Relaxed structures from a DFT study of CO2 adsorbed on Rh(111) precovered with 6.0 O per nm²

They can include metastable forms and reference structures, such as a clean host or a free molecule. Learned potentials proposed many of the starting structures, and made any amorphous part.

A slab (CO8Rh64), relaxed in rev-vdW-DF2 with the first 32 atoms held:
73
Lattice="10.7803 0 0 -5.3901 9.336 0 0 0 25" pbc="T T F"
Rh 0 1.556 6
Rh 2.695 1.556 6
Rh 5.39 1.556 6
Rh 8.085 1.556 6
Rh -1.347 3.89 6
Rh 1.347 3.89 6
Rh 4.043 3.89 6
Rh 6.738 3.89 6
Rh -2.695 6.224 6
Rh 0 6.224 6
Rh 2.695 6.224 6
Rh 5.39 6.224 6
Rh -4.043 8.558 6
Rh -1.348 8.558 6
Rh 1.348 8.558 6
Rh 4.043 8.558 6
Rh 1.347 0.778 8.2
Rh 4.043 0.778 8.2
Rh 6.738 0.778 8.2
Rh 9.433 0.778 8.2
Rh 0 3.112 8.2
Rh 2.695 3.112 8.2
Rh 5.39 3.112 8.2
Rh 8.085 3.112 8.2
Rh -1.347 5.446 8.2
Rh 1.347 5.446 8.2
Rh 4.043 5.446 8.2
Rh 6.738 5.446 8.2
Rh -2.695 7.78 8.2
Rh 0 7.78 8.2
Rh 2.695 7.78 8.2
Rh 5.39 7.78 8.2
Rh 2.695 0 10.346
Rh 8.08 0.001 10.333
Rh 1.342 2.336 10.346
Rh 6.737 2.327 10.335
Rh -0.004 4.668 10.34
Rh 2.693 4.667 10.339
Rh -1.352 7.008 10.345
Rh 4.044 2.33 10.396
Rh 9.415 2.321 10.415
Rh 5.394 4.663 10.36
Rh 8.078 4.668 10.387
Rh -4.04 7.003 10.425
Rh 1.347 7.001 10.395
Rh 4.044 7.01 10.36
Rh 0.001 9.334 10.406
Rh 5.389 9.326 10.38
Rh 1.331 3.887 12.544
Rh 5.307 1.536 12.604
Rh -0.006 1.59 12.566
Rh 2.697 1.611 12.598
Rh -1.32 3.87 12.563
Rh 3.999 3.886 12.576
Rh 6.73 3.88 12.567
Rh 0.035 6.21 12.592
Rh 2.672 6.194 12.572
Rh 5.345 6.202 12.612
Rh 1.291 8.494 12.6
Rh -1.342 8.572 12.606
Rh 4.014 8.565 12.571
Rh 8.111 1.573 12.715
Rh -2.742 6.183 12.706
Rh -4.107 8.543 12.701
O 1.331 0.897 13.844
O 6.598 2.377 13.822
O 2.644 9.209 13.833
O -1.254 5.375 13.851
O 3.989 5.421 13.864
O -2.637 7.819 13.856
O 1.347 3.912 15.118
C 1.341 4.936 15.699
O 1.337 5.941 16.284

A slab (CO8Rh64), relaxed in rev-vdW-DF2 with the first 32 atoms held:
73
Lattice="10.7803 0 0 -5.3901 9.336 0 0 0 25" pbc="T T F"
Rh 0 1.556 6
Rh 2.695 1.556 6
Rh 5.39 1.556 6
Rh 8.085 1.556 6
Rh -1.347 3.89 6
Rh 1.347 3.89 6
Rh 4.043 3.89 6
Rh 6.738 3.89 6
Rh -2.695 6.224 6
Rh 0 6.224 6
Rh 2.695 6.224 6
Rh 5.39 6.224 6
Rh -4.043 8.558 6
Rh -1.348 8.558 6
Rh 1.348 8.558 6
Rh 4.043 8.558 6
Rh 1.347 0.778 8.2
Rh 4.043 0.778 8.2
Rh 6.738 0.778 8.2
Rh 9.433 0.778 8.2
Rh 0 3.112 8.2
Rh 2.695 3.112 8.2
Rh 5.39 3.112 8.2
Rh 8.085 3.112 8.2
Rh -1.347 5.446 8.2
Rh 1.347 5.446 8.2
Rh 4.043 5.446 8.2
Rh 6.738 5.446 8.2
Rh -2.695 7.78 8.2
Rh 0 7.78 8.2
Rh 2.695 7.78 8.2
Rh 5.39 7.78 8.2
Rh 5.39 0 10.346
Rh 10.775 0.001 10.333
Rh 4.037 2.336 10.346
Rh 9.432 2.327 10.335
Rh 2.691 4.668 10.34
Rh 5.388 4.667 10.339
Rh 1.343 7.008 10.345
Rh 1.33 2.321 10.415
Rh 6.739 2.33 10.396
Rh -2.691 4.663 10.36
Rh -0.008 4.668 10.387
Rh -4.041 7.01 10.36
Rh -1.345 7.003 10.425
Rh 4.042 7.001 10.395
Rh -2.696 9.326 10.38
Rh 2.696 9.334 10.407
Rh 4.026 3.887 12.544
Rh 8.002 1.537 12.604
Rh 2.69 1.59 12.566
Rh 5.392 1.611 12.598
Rh -1.355 3.88 12.567
Rh 1.374 3.869 12.563
Rh 6.694 3.886 12.576
Rh -2.741 6.202 12.612
Rh 2.731 6.209 12.592
Rh 5.367 6.194 12.572
Rh 3.986 8.494 12.599
Rh -4.071 8.565 12.571
Rh 1.353 8.572 12.606
Rh 0.027 1.573 12.715
Rh -0.047 6.183 12.706
Rh -1.412 8.543 12.701
O 4.026 0.897 13.844
O 9.293 2.377 13.822
O 5.339 9.209 13.832
O 1.441 5.375 13.851
O 6.684 5.421 13.864
O 0.059 7.819 13.856
O 4.033 3.905 15.117
C 4.025 4.93 15.696
O 4.019 5.937 16.278

A slab (CO8Rh64), relaxed in rev-vdW-DF2 with the first 32 atoms held:
73
Lattice="10.7803 0 0 -5.3901 9.336 0 0 0 25" pbc="T T F"
Rh 0 1.556 6
Rh 2.695 1.556 6
Rh 5.39 1.556 6
Rh 8.085 1.556 6
Rh -1.347 3.89 6
Rh 1.347 3.89 6
Rh 4.043 3.89 6
Rh 6.738 3.89 6
Rh -2.695 6.224 6
Rh 0 6.224 6
Rh 2.695 6.224 6
Rh 5.39 6.224 6
Rh -4.043 8.558 6
Rh -1.348 8.558 6
Rh 1.348 8.558 6
Rh 4.043 8.558 6
Rh 1.347 0.778 8.2
Rh 4.043 0.778 8.2
Rh 6.738 0.778 8.2
Rh 9.433 0.778 8.2
Rh 0 3.112 8.2
Rh 2.695 3.112 8.2
Rh 5.39 3.112 8.2
Rh 8.085 3.112 8.2
Rh -1.347 5.446 8.2
Rh 1.347 5.446 8.2
Rh 4.043 5.446 8.2
Rh 6.738 5.446 8.2
Rh -2.695 7.78 8.2
Rh 0 7.78 8.2
Rh 2.695 7.78 8.2
Rh 5.39 7.78 8.2
Rh 2.695 -0.001 10.347
Rh 8.08 0.001 10.333
Rh 1.342 2.334 10.342
Rh 6.737 2.328 10.336
Rh -0.006 4.67 10.337
Rh 2.695 4.668 10.336
Rh -1.351 7.008 10.348
Rh 4.044 2.33 10.398
Rh 9.414 2.321 10.416
Rh 5.394 4.663 10.36
Rh 8.078 4.668 10.388
Rh -4.04 7.004 10.422
Rh 1.347 7.001 10.397
Rh 4.043 7.009 10.362
Rh 0.001 9.334 10.406
Rh 5.39 9.326 10.381
Rh 1.331 3.889 12.513
Rh 5.305 1.536 12.605
Rh -0.004 1.595 12.573
Rh 2.693 1.617 12.605
Rh -1.317 3.868 12.57
Rh 3.995 3.885 12.584
Rh 6.73 3.881 12.568
Rh 0.041 6.205 12.606
Rh 2.668 6.19 12.582
Rh 5.347 6.203 12.607
Rh 1.289 8.492 12.598
Rh -1.343 8.573 12.608
Rh 4.014 8.568 12.568
Rh 8.113 1.575 12.715
Rh -2.744 6.186 12.703
Rh -4.107 8.544 12.701
O 1.33 0.896 13.847
O 6.598 2.376 13.82
O -1.263 5.378 13.845
O 2.641 9.21 13.833
O 4.001 5.423 13.861
O -2.638 7.821 13.855
O 4.569 7.759 15.993
C 3.471 7.364 16.084
O 2.374 6.971 16.176
